Relaxed point defects in Cd5S12Li12Hg (C2)

Each is one defect in a periodic cell, named by the atoms that it adds and removes. Nearby atoms may have rearranged, and its site needn't be the most stable one. Unless it was free, the lattice is the bulk crystal's, which may come from another functional.

One Hg vacancy (Cd40Hg7Li96S96, charge -2), loosely relaxed in r2SCAN+rVV10:
239
Lattice="0 -11.5415 0 11.4465 -5.7708 0.1035 -0.2532 0 35.2342" pbc="T T T"
Cd -0.001 -11.536 -0.001
Cd 5.722 -11.538 0.05
Cd 2.862 -8.654 0.026
Cd 2.861 -2.88 0.025
Cd 8.584 -14.424 0.078
Cd 11.445 -11.539 0.102
Cd 8.585 -8.653 0.075
Cd 5.723 -5.767 0.051
S 4.284 -12.986 1.549
S 1.419 -10.095 1.522
S 4.276 -7.211 1.546
S 1.424 -4.329 1.52
S 10.003 -12.986 1.601
S 7.144 -10.099 1.57
S 10.003 -7.211 1.596
S 7.141 -4.324 1.576
Cd 2.839 -11.538 3.049
Cd -0.021 -8.653 3.026
Cd -0.021 -2.882 3.023
Cd 5.701 -14.424 3.077
Cd 8.563 -11.538 3.102
Cd 5.702 -8.653 3.076
Cd 2.837 -5.768 3.052
Cd 8.563 -5.766 3.101
S 1.392 -7.209 4.534
S 1.4 -1.44 4.532
S 9.982 -15.867 4.609
S 7.119 -12.985 4.58
S 4.254 -10.096 4.558
S 9.982 -10.097 4.61
S 7.124 -7.21 4.585
S 4.257 -4.323 4.555
Cd -0.042 -11.535 6.045
Cd 8.543 -14.418 6.122
Cd 5.679 -11.534 6.093
Cd 2.814 -8.648 6.071
Cd 8.544 -8.649 6.124
Cd 5.68 -5.762 6.093
Cd 2.816 -2.881 6.073
Cd 11.399 -11.534 6.154
S 4.238 -12.98 7.639
S 1.374 -10.094 7.618
S 4.238 -7.209 7.64
S 1.373 -4.323 7.621
S 9.961 -12.981 7.699
S 7.103 -10.099 7.666
S 9.967 -7.213 7.695
S 7.102 -4.325 7.664
Li 2.796 -11.538 8.928
Li -0.064 -8.65 8.916
Li 5.662 -8.653 8.943
Li 2.796 -5.766 8.927
Li -0.065 -2.881 8.915
Li 5.661 -14.422 8.95
Li 8.522 -11.537 8.987
Li 8.525 -5.767 8.977
Li 8.519 -14.426 9.149
Li -0.066 -11.536 9.075
Li 5.66 -11.541 9.116
Li 2.795 -8.651 9.094
Li 8.526 -8.657 9.149
Li 5.659 -5.768 9.113
Li 2.795 -2.876 9.1
Li 11.379 -11.538 9.189
S 9.942 -15.862 10.448
S 7.08 -12.978 10.418
S 4.216 -10.102 10.38
S 1.351 -7.21 10.368
S 7.09 -7.21 10.401
S 4.222 -4.314 10.378
S 1.353 -1.432 10.371
S 9.938 -10.096 10.452
Li 5.636 -14.417 11.849
Li -0.086 -11.523 11.844
Li 2.766 -11.53 11.831
Li 5.65 -8.66 11.813
Li 2.777 -8.649 11.846
Li 2.783 -5.761 11.8
Li -0.08 -2.888 11.805
Li 8.508 -14.41 11.91
Li 11.356 -14.414 11.944
Li 5.631 -11.538 11.88
Li 8.503 -11.541 11.888
Li 8.501 -8.649 11.928
Li -0.085 -5.764 11.879
Li 5.657 -5.754 11.857
Li 8.505 -5.772 11.872
Li 2.774 -2.879 11.874
S 4.237 -7.205 13.126
S 4.186 -12.979 13.214
S 1.334 -10.065 13.2
S 7.054 -10.097 13.23
S 1.353 -4.333 13.174
S 7.066 -4.315 13.21
S 9.925 -12.972 13.29
S 9.919 -7.211 13.268
Li -0.051 -11.564 14.632
Li 2.803 -11.467 14.646
Li 2.84 -8.572 14.631
Li 5.669 -8.582 14.631
Li 2.848 -5.804 14.602
Li -0.038 -2.876 14.619
Li 8.536 -14.46 14.687
Li 5.657 -11.568 14.667
Li 8.553 -11.473 14.722
Li 5.627 -5.753 14.681
Li 8.529 -5.707 14.713
Li 2.811 -2.974 14.726
Li 5.619 -2.912 14.69
Li 8.522 -8.698 14.804
Li -0.026 -8.528 14.8
Li 0 -5.81 14.801
S 9.995 -15.853 15.943
S 7.095 -12.998 15.9
S 4.263 -10.049 15.873
S 7.113 -7.17 15.876
S 1.406 -1.431 15.856
S 9.995 -10.072 15.979
S 1.504 -7.212 15.988
S 4.226 -4.362 15.985
Hg 2.268 -5.171 17.371
Hg 5.521 -13.003 17.637
Hg 2.621 -9.878 17.555
Hg -0.126 -1.539 17.617
Hg 5.664 -7.231 17.696
Hg 8.571 -15.641 17.784
Hg 8.919 -10.94 17.965
S 9.687 -12.984 19.347
S 1.198 -10.086 19.395
S 6.965 -10.134 19.352
S 4.096 -7.229 19.435
S 1.198 -4.3 19.358
S 4.077 -12.941 19.459
S 9.787 -7.203 19.482
S 6.929 -4.28 19.464
Li 11.217 -14.3 20.534
Li 11.192 -11.582 20.534
Li 2.671 -2.928 20.535
Li 2.662 -11.48 20.626
Li 2.656 -8.69 20.649
Li 5.573 -8.682 20.647
Li 8.382 -8.746 20.611
Li 2.64 -5.703 20.614
Li 5.523 -14.353 20.703
Li 8.352 -14.343 20.706
Li 8.344 -11.577 20.735
Li 5.564 -11.525 20.656
Li 11.23 -8.648 20.719
Li 5.535 -5.798 20.668
Li 11.243 -5.796 20.706
Li 8.39 -5.698 20.69
S 1.267 -7.202 22.046
S 9.859 -15.838 22.136
S 4.126 -10.087 22.127
S 7.006 -7.21 22.122
S 4.138 -4.327 22.106
S 1.273 -1.442 22.071
S 6.954 -12.977 22.211
S 9.839 -10.105 22.163
Li -0.169 -11.525 23.389
Li -0.164 -8.644 23.393
Li 2.684 -8.64 23.425
Li 2.689 -5.772 23.449
Li 2.691 -2.88 23.408
Li 8.415 -14.421 23.49
Li 2.687 -11.544 23.467
Li 5.535 -11.526 23.479
Li 8.409 -11.533 23.538
Li 11.277 -11.536 23.457
Li 8.418 -8.651 23.462
Li 11.272 -8.661 23.534
Li 5.556 -8.648 23.489
Li 5.562 -5.769 23.455
Li 8.426 -5.761 23.507
Li 5.542 -2.891 23.524
S 4.102 -12.982 24.936
S 1.249 -10.093 24.889
S 4.112 -7.208 24.918
S 1.253 -4.326 24.885
S 9.84 -12.982 24.969
S 6.97 -10.086 24.959
S 9.839 -7.205 24.966
S 6.977 -4.333 24.956
Li -0.188 -5.768 26.148
Li 8.398 -14.423 26.243
Li -0.188 -11.537 26.16
Li 5.532 -11.54 26.224
Li 2.672 -8.656 26.187
Li 8.397 -8.648 26.238
Li 5.533 -5.772 26.22
Li 2.665 -2.887 26.188
Li 2.669 -5.767 26.349
Li -0.19 -2.882 26.32
Li 11.255 -14.422 26.42
Li 2.666 -11.539 26.359
Li 8.396 -11.538 26.41
Li 5.532 -8.652 26.386
Li 8.396 -5.769 26.409
Li 5.53 -2.884 26.393
S 1.23 -7.212 27.636
S 1.225 -1.443 27.642
S 9.818 -15.865 27.718
S 6.955 -12.982 27.697
S 4.088 -10.095 27.671
S 9.819 -10.094 27.716
S 6.954 -7.21 27.698
S 4.087 -4.329 27.67
Cd 5.512 -11.533 29.242
Cd 2.649 -8.645 29.214
Cd -0.208 -5.764 29.183
Cd 5.512 -5.764 29.242
Cd 2.648 -2.878 29.214
Cd 11.233 -17.307 29.293
Cd 8.377 -14.421 29.266
Cd 8.376 -8.652 29.265
S 1.213 -10.097 30.725
S 1.209 -4.324 30.727
S 4.069 -12.981 30.752
S 9.797 -12.98 30.801
S 6.936 -10.096 30.781
S 4.073 -7.212 30.756
S 9.794 -7.216 30.808
S 6.936 -4.327 30.778
Cd 2.629 -11.537 32.236
Cd -0.231 -8.652 32.209
Cd 2.629 -5.766 32.235
Cd -0.232 -2.883 32.211
Cd 5.492 -14.423 32.261
Cd 8.356 -11.538 32.286
Cd 5.493 -8.653 32.26
Cd 8.353 -5.769 32.288
S 1.193 -7.213 33.74
S 1.186 -1.442 33.735
S 9.772 -15.868 33.816
S 6.915 -12.981 33.79
S 4.05 -10.094 33.761
S 9.771 -10.095 33.813
S 6.911 -7.215 33.787
S 4.046 -4.327 33.764

One Hg vacancy (Cd40Hg7Li96S96, charge -1, atomic moments summing to 0.7 μB), loosely relaxed in r2SCAN+rVV10:
239
Lattice="0 -11.5415 0 11.4465 -5.7708 0.1035 -0.2532 0 35.2342" pbc="T T T"
Cd 2.859 -8.651 0.025
Cd 0 -5.769 0.001
Cd 2.861 -2.886 0.026
Cd 11.445 -17.306 0.103
Cd 8.585 -14.423 0.078
Cd 5.724 -11.539 0.051
Cd 8.583 -8.653 0.077
Cd 5.721 -5.767 0.05
S 1.422 -10.096 1.527
S 4.279 -7.212 1.549
S 1.414 -4.327 1.521
S 4.28 -12.982 1.55
S 9.999 -12.976 1.601
S 7.143 -10.099 1.581
S 10.004 -7.215 1.605
S 7.14 -4.324 1.573
Cd 2.839 -11.538 3.05
Cd 2.836 -5.766 3.049
Cd 5.7 -14.422 3.073
Cd 11.421 -14.421 3.125
Cd 8.56 -11.536 3.102
Cd 5.699 -8.653 3.074
Cd 11.423 -8.654 3.129
Cd 8.56 -5.764 3.102
S 1.393 -7.21 4.543
S 1.395 -1.438 4.54
S 9.983 -15.866 4.622
S 7.118 -12.978 4.589
S 4.257 -10.094 4.565
S 9.975 -10.095 4.616
S 7.119 -7.214 4.593
S 4.255 -4.322 4.567
Cd -0.042 -11.534 6.044
Cd 8.54 -14.415 6.12
Cd 5.676 -11.533 6.091
Cd 2.814 -8.651 6.068
Cd 8.541 -8.648 6.122
Cd 5.679 -5.762 6.091
Cd 2.814 -2.876 6.07
Cd 11.397 -11.53 6.15
S 4.236 -12.976 7.644
S 1.374 -10.093 7.621
S 4.236 -7.209 7.642
S 1.372 -4.319 7.622
S 9.96 -12.98 7.7
S 7.101 -10.098 7.668
S 9.965 -7.209 7.697
S 7.101 -4.323 7.669
Li 5.658 -14.42 8.941
Li 2.796 -11.534 8.924
Li 5.66 -8.652 8.935
Li -0.064 -8.648 8.904
Li 2.796 -5.762 8.912
Li 8.52 -11.537 8.977
Li 11.381 -8.647 9.006
Li 8.524 -5.765 8.968
Li 8.517 -14.423 9.141
Li 5.657 -11.538 9.111
Li 8.524 -8.656 9.135
Li 2.794 -8.65 9.085
Li 5.658 -5.766 9.102
Li 2.793 -2.872 9.091
Li 11.38 -17.303 9.17
Li 11.379 -11.535 9.17
S 7.078 -12.974 10.431
S 4.214 -10.098 10.4
S 1.351 -7.207 10.375
S 7.09 -7.208 10.412
S 4.221 -4.311 10.39
S 1.354 -1.426 10.387
S 9.943 -15.857 10.464
S 9.939 -10.094 10.458
Li 5.635 -14.414 11.838
Li -0.085 -11.517 11.837
Li 2.768 -11.526 11.83
Li 5.65 -8.657 11.804
Li 2.775 -8.643 11.841
Li -0.086 -5.761 11.842
Li 2.784 -5.76 11.776
Li 5.657 -5.752 11.846
Li -0.082 -2.882 11.783
Li 8.502 -14.408 11.9
Li 11.359 -14.408 11.928
Li 5.63 -11.539 11.88
Li 8.5 -11.536 11.872
Li 8.501 -8.65 11.906
Li 8.503 -5.771 11.855
Li 2.777 -2.87 11.864
S 4.238 -7.201 13.146
S 4.187 -12.981 13.241
S 7.056 -10.096 13.245
S 1.33 -10.048 13.227
S 1.348 -4.324 13.177
S 7.063 -4.316 13.224
S 9.921 -12.965 13.3
S 9.922 -7.22 13.277
Li 2.806 -11.453 14.648
Li 2.84 -8.56 14.644
Li 5.674 -8.583 14.624
Li 2.832 -5.788 14.554
Li -0.024 -2.859 14.606
Li -0.049 -0.028 14.626
Li 8.533 -14.469 14.685
Li 5.658 -11.572 14.683
Li 8.533 -11.484 14.709
Li -0.009 -5.798 14.695
Li 5.633 -5.759 14.671
Li 8.538 -5.712 14.674
Li 2.815 -2.966 14.725
Li 5.624 -2.911 14.677
Li 8.509 -8.701 14.752
Li -0.054 -8.525 14.769
S 9.992 -15.871 15.944
S 7.108 -13.011 15.925
S 4.266 -10.037 15.9
S 7.134 -7.174 15.879
S 1.414 -1.425 15.863
S 9.991 -10.08 15.995
S 1.47 -7.141 15.996
S 4.211 -4.391 16.005
Hg 2.263 -5.168 17.368
Hg 5.534 -13.029 17.646
Hg 2.639 -9.932 17.581
Hg -0.12 -1.501 17.623
Hg 8.505 -15.768 17.736
Hg 5.656 -7.254 17.675
Hg 9.007 -10.995 17.959
S 7.037 -10.203 19.324
S 1.189 -4.321 19.334
S 9.688 -12.914 19.351
S 1.178 -10.079 19.391
S 4.098 -7.258 19.413
S 6.918 -4.286 19.447
S 4.065 -12.942 19.452
S 9.782 -7.198 19.472
Li 2.672 -2.937 20.549
Li 11.239 -14.299 20.615
Li 11.212 -11.558 20.626
Li 2.652 -11.48 20.64
Li 8.4 -8.744 20.614
Li 2.651 -5.716 20.611
Li 5.506 -14.361 20.707
Li 8.332 -14.347 20.698
Li 5.569 -11.549 20.66
Li 2.655 -8.698 20.651
Li 5.579 -8.691 20.663
Li 11.227 -8.638 20.723
Li 5.532 -5.813 20.657
Li 11.238 -5.797 20.71
Li 8.388 -5.693 20.691
Li 8.358 -11.558 20.847
S 1.266 -7.2 22.04
S 9.857 -15.82 22.115
S 4.136 -10.09 22.102
S 7.009 -7.226 22.094
S 4.133 -4.334 22.086
S 1.27 -1.447 22.053
S 6.951 -12.981 22.203
S 9.846 -10.101 22.168
Li -0.168 -11.521 23.395
Li -0.167 -8.641 23.422
Li 2.691 -8.641 23.435
Li -0.168 -5.765 23.394
Li 2.69 -2.881 23.417
Li 8.415 -14.418 23.504
Li 2.689 -11.546 23.474
Li 5.532 -11.528 23.493
Li 5.557 -8.649 23.502
Li 8.416 -8.648 23.479
Li 2.691 -5.767 23.461
Li 5.56 -5.774 23.453
Li 8.423 -5.761 23.51
Li 5.537 -2.895 23.533
Li 8.408 -11.536 23.582
Li 11.277 -8.653 23.552
S 4.099 -12.982 24.921
S 1.25 -10.089 24.872
S 4.113 -7.207 24.903
S 1.253 -4.325 24.876
S 6.977 -4.334 24.936
S 9.841 -12.982 24.968
S 6.969 -10.085 24.951
S 9.838 -7.2 24.95
Li -0.187 -11.535 26.167
Li 5.532 -11.542 26.236
Li 2.675 -8.654 26.197
Li 8.399 -8.646 26.249
Li -0.186 -5.765 26.169
Li 5.534 -5.771 26.226
Li 2.667 -2.887 26.199
Li 8.396 -14.426 26.256
Li -0.189 -8.651 26.334
Li -0.189 -2.879 26.33
Li 2.667 -11.538 26.366
Li 8.396 -11.536 26.434
Li 5.533 -8.652 26.397
Li 2.672 -5.767 26.357
Li 8.396 -5.767 26.415
Li 5.53 -2.885 26.399
S 1.233 -7.211 27.635
S 1.227 -1.44 27.637
S 9.818 -15.866 27.715
S 6.953 -12.985 27.695
S 4.089 -10.096 27.666
S 9.821 -10.09 27.715
S 6.956 -7.209 27.693
S 4.089 -4.329 27.666
Cd -0.211 -11.536 29.189
Cd 5.511 -11.534 29.243
Cd 2.65 -8.646 29.217
Cd -0.204 -5.762 29.187
Cd 5.514 -5.762 29.244
Cd 2.65 -2.878 29.213
Cd 8.379 -14.424 29.271
Cd 8.378 -8.648 29.268
S 4.071 -12.984 30.739
S 1.208 -10.094 30.713
S 4.07 -7.206 30.743
S 1.217 -4.326 30.718
S 9.8 -12.983 30.792
S 6.937 -10.096 30.763
S 9.795 -7.208 30.795
S 6.938 -4.326 30.77
Cd 2.628 -11.536 32.233
Cd -0.229 -8.651 32.209
Cd 2.63 -5.766 32.235
Cd -0.23 -2.884 32.205
Cd 5.492 -14.425 32.259
Cd 8.356 -11.537 32.285
Cd 5.493 -8.651 32.258
Cd 8.354 -5.765 32.287
S 1.189 -7.206 33.735
S 1.188 -1.446 33.737
S 9.768 -15.864 33.809
S 6.916 -12.987 33.787
S 4.049 -10.095 33.763
S 9.781 -10.099 33.816
S 6.911 -7.206 33.786
S 4.049 -4.329 33.76

One Cd vacancy (Cd39Hg8Li96S96, charge -2), loosely relaxed in r2SCAN+rVV10:
239
Lattice="0 -11.5415 0 11.4465 -5.7708 0.1035 -0.2532 0 35.2342" pbc="T T T"
Cd 8.58 -14.432 0.123
Cd 5.706 -11.55 0.092
Cd 2.846 -8.665 0.076
Cd 8.603 -8.649 0.132
Cd 5.742 -5.765 0.096
Cd 2.868 -2.885 0.073
Cd 11.445 -11.545 0.156
Cd 11.443 -5.771 0.169
S 1.419 -10.103 1.52
S 4.28 -7.2 1.536
S 1.408 -4.304 1.524
S 4.267 -12.978 1.558
S 10.009 -13.011 1.601
S 7.137 -10.11 1.561
S 9.996 -7.208 1.606
S 7.156 -4.339 1.591
Cd 2.737 -11.622 3.146
Cd 8.556 -11.558 3.114
Cd 5.694 -8.657 3.082
Cd 2.837 -5.75 3.059
Cd 5.692 -2.888 3.086
Cd 0.037 -2.796 3.118
Cd 11.342 -14.525 3.224
Cd 8.66 -5.689 3.208
S 4.263 -10.109 4.524
S 1.4 -7.204 4.502
S 7.11 -7.205 4.548
S 7.129 -13.014 4.597
S 9.962 -10.098 4.584
S 4.23 -4.302 4.569
S 1.207 -1.28 4.678
S 10.14 -16.039 4.756
Cd 8.649 -14.535 6.03
Cd 2.759 -8.718 6.047
Cd 2.691 -2.783 5.977
Cd 5.654 -11.545 6.056
Cd 11.387 -11.54 6.103
Cd 8.577 -8.595 6.101
Cd 5.679 -5.765 6.055
S 4.223 -12.997 7.63
S 4.248 -7.2 7.628
S 1.368 -4.346 7.606
S 9.94 -12.968 7.686
S 7.06 -10.114 7.652
S 1.458 -10.001 7.698
S 7.086 -4.319 7.658
S 9.849 -7.315 7.772
Li 11.375 -5.778 8.653
Li 2.787 -11.505 8.841
Li -0.042 -8.647 8.815
Li 8.495 -11.536 8.906
Li 5.644 -8.657 8.89
Li 11.327 -8.671 8.916
Li 2.793 -5.776 8.853
Li 8.505 -5.807 8.895
Li 5.644 -2.887 8.874
Li 5.635 -11.539 9.048
Li 2.79 -8.652 9.05
Li 5.651 -5.777 9.049
Li 2.773 -2.886 8.997
Li 8.513 -14.431 9.051
Li 11.366 -11.544 9.113
Li 8.494 -8.664 9.101
S 1.349 -1.455 10.337
S 9.918 -15.858 10.417
S 7.06 -12.988 10.432
S 4.234 -10.094 10.443
S 1.352 -7.177 10.413
S 4.207 -4.325 10.406
S 9.914 -10.136 10.491
S 7.031 -7.219 10.469
Li 2.757 -11.551 11.709
Li 11.35 -5.767 11.712
Li 8.495 -14.434 11.808
Li 11.344 -14.435 11.789
Li 8.486 -11.563 11.805
Li 5.632 -11.534 11.812
Li 5.625 -8.66 11.794
Li 8.484 -8.658 11.833
Li 11.353 -8.655 11.787
Li 2.766 -8.645 11.781
Li 2.765 -5.757 11.753
Li 5.619 -5.77 11.812
Li 8.493 -5.767 11.762
Li 2.757 -2.869 11.755
Li 5.625 -2.889 11.762
Li 11.349 -11.537 11.873
S 4.194 -12.986 13.223
S 1.328 -10.1 13.173
S 4.189 -7.207 13.247
S 1.333 -4.319 13.208
S 9.913 -12.993 13.286
S 7.058 -10.104 13.273
S 9.917 -7.211 13.252
S 7.053 -4.326 13.25
Li -0.038 -8.612 14.537
Li -0.041 -2.823 14.534
Li -0.04 -0.052 14.505
Li 8.546 -14.484 14.635
Li 5.686 -14.373 14.597
Li 5.683 -11.597 14.618
Li 2.818 -11.483 14.554
Li 8.551 -11.49 14.639
Li 2.815 -8.711 14.579
Li 8.553 -8.703 14.632
Li 5.685 -8.602 14.616
Li -0.039 -5.822 14.562
Li 5.687 -5.817 14.618
Li 2.82 -5.713 14.588
Li 8.551 -5.722 14.608
Li 2.822 -2.93 14.584
S 7.16 -12.989 15.943
S 4.289 -10.101 15.908
S 1.43 -7.218 15.886
S 7.165 -7.208 15.943
S 4.297 -4.319 15.919
S 1.427 -1.429 15.873
S 10.022 -15.881 15.958
S 10.026 -10.09 15.968
Hg 2.703 -10.109 17.619
Hg 5.575 -7.214 17.65
Hg 2.708 -4.326 17.625
Hg 5.573 -12.993 17.652
Hg 11.291 -12.993 17.698
Hg 8.437 -10.098 17.675
Hg 11.29 -7.205 17.688
Hg 8.434 -4.337 17.666
S 4.043 -12.986 19.427
S 1.181 -10.099 19.401
S 6.906 -10.099 19.45
S 4.045 -7.214 19.425
S 1.182 -4.33 19.402
S 6.908 -4.329 19.447
S 9.766 -12.985 19.478
S 9.768 -7.214 19.474
Li 8.376 -14.474 20.722
Li 5.515 -14.383 20.705
Li 5.514 -11.588 20.697
Li 11.237 -11.588 20.749
Li 2.653 -11.496 20.681
Li 8.376 -11.496 20.732
Li 2.653 -8.702 20.671
Li 8.377 -8.702 20.722
Li 5.515 -8.611 20.706
Li 5.516 -5.816 20.697
Li 11.237 -5.817 20.748
Li 2.653 -5.726 20.681
Li 8.377 -5.726 20.73
Li 2.652 -2.932 20.673
Li 11.237 -14.381 20.759
Li 11.238 -8.61 20.756
S 7.001 -12.986 22.135
S 4.14 -10.1 22.11
S 1.278 -7.215 22.085
S 7.002 -7.214 22.136
S 4.14 -4.33 22.11
S 1.277 -1.444 22.084
S 9.862 -15.871 22.162
S 9.862 -10.099 22.162
Li 5.567 -14.431 23.545
Li 8.429 -14.424 23.534
Li -0.157 -11.539 23.456
Li 2.705 -11.545 23.519
Li 5.567 -11.539 23.508
Li -0.157 -8.66 23.494
Li 2.705 -8.653 23.482
Li 5.567 -8.66 23.545
Li 8.429 -8.653 23.534
Li -0.157 -5.768 23.456
Li 2.705 -5.775 23.52
Li 5.567 -5.768 23.508
Li -0.157 -2.889 23.493
Li 2.705 -2.883 23.482
Li 8.428 -11.545 23.571
Li 8.428 -5.774 23.571
S 4.127 -12.985 24.916
S 1.264 -10.099 24.89
S 6.989 -10.1 24.943
S 4.127 -7.214 24.917
S 1.265 -4.329 24.89
S 6.989 -4.329 24.942
S 9.85 -12.985 24.968
S 9.85 -7.214 24.968
Li -0.175 -11.543 26.219
Li 2.686 -8.658 26.245
Li -0.175 -5.773 26.22
Li 2.686 -2.888 26.245
Li 8.41 -14.429 26.297
Li 5.548 -11.544 26.271
Li 8.41 -8.659 26.297
Li 5.548 -5.773 26.271
Li 5.547 -14.428 26.43
Li 2.685 -11.543 26.403
Li -0.176 -8.657 26.378
Li 5.547 -8.657 26.43
Li 2.685 -5.772 26.404
Li -0.176 -2.887 26.377
Li 8.409 -11.542 26.457
Li 8.409 -5.771 26.455
S 1.244 -7.215 27.64
S 1.244 -1.445 27.638
S 9.83 -15.871 27.716
S 6.968 -12.986 27.691
S 4.105 -10.1 27.663
S 9.831 -10.101 27.717
S 6.969 -7.215 27.69
S 4.105 -4.329 27.664
Cd -0.196 -11.54 29.232
Cd -0.197 -5.771 29.234
Cd 8.39 -14.423 29.309
Cd 5.525 -11.541 29.281
Cd 2.661 -8.656 29.257
Cd 8.389 -8.654 29.308
Cd 5.525 -5.77 29.281
Cd 2.662 -2.886 29.257
S 1.219 -10.09 30.734
S 1.221 -4.331 30.732
S 4.08 -12.983 30.757
S 9.807 -12.983 30.812
S 6.95 -10.1 30.783
S 4.074 -7.212 30.757
S 9.805 -7.218 30.81
S 6.947 -4.327 30.782
Cd 5.499 -14.427 32.309
Cd 2.631 -11.542 32.289
Cd 8.362 -11.542 32.34
Cd -0.228 -8.656 32.266
Cd 5.498 -8.657 32.309
Cd 2.635 -5.77 32.292
Cd 8.368 -5.767 32.341
Cd -0.222 -2.887 32.267
S 1.189 -7.214 33.742
S 9.782 -15.869 33.83
S 6.914 -12.985 33.798
S 4.049 -10.092 33.768
S 9.776 -10.103 33.822
S 6.923 -7.22 33.795
S 4.059 -4.326 33.774
S 1.191 -1.439 33.755
